Relaxed structures: Ni2In3 with Ga on 4 of 12 In sites

The cell and atoms relaxed within their starting symmetry. The learned potential PET-MAD chose the sites of any additives.

The crystal (GaIn2Ni2), relaxed in r2SCAN:
{"group": "P-3m1", "cell": {"a": 4.169, "c": 5.372}, "sites": [["Ga", "1a", 0, 0, 0], ["In", "2d", "1/3", "2/3", 0.3505], ["Ni", "2d", "1/3", "2/3", 0.8701]]}
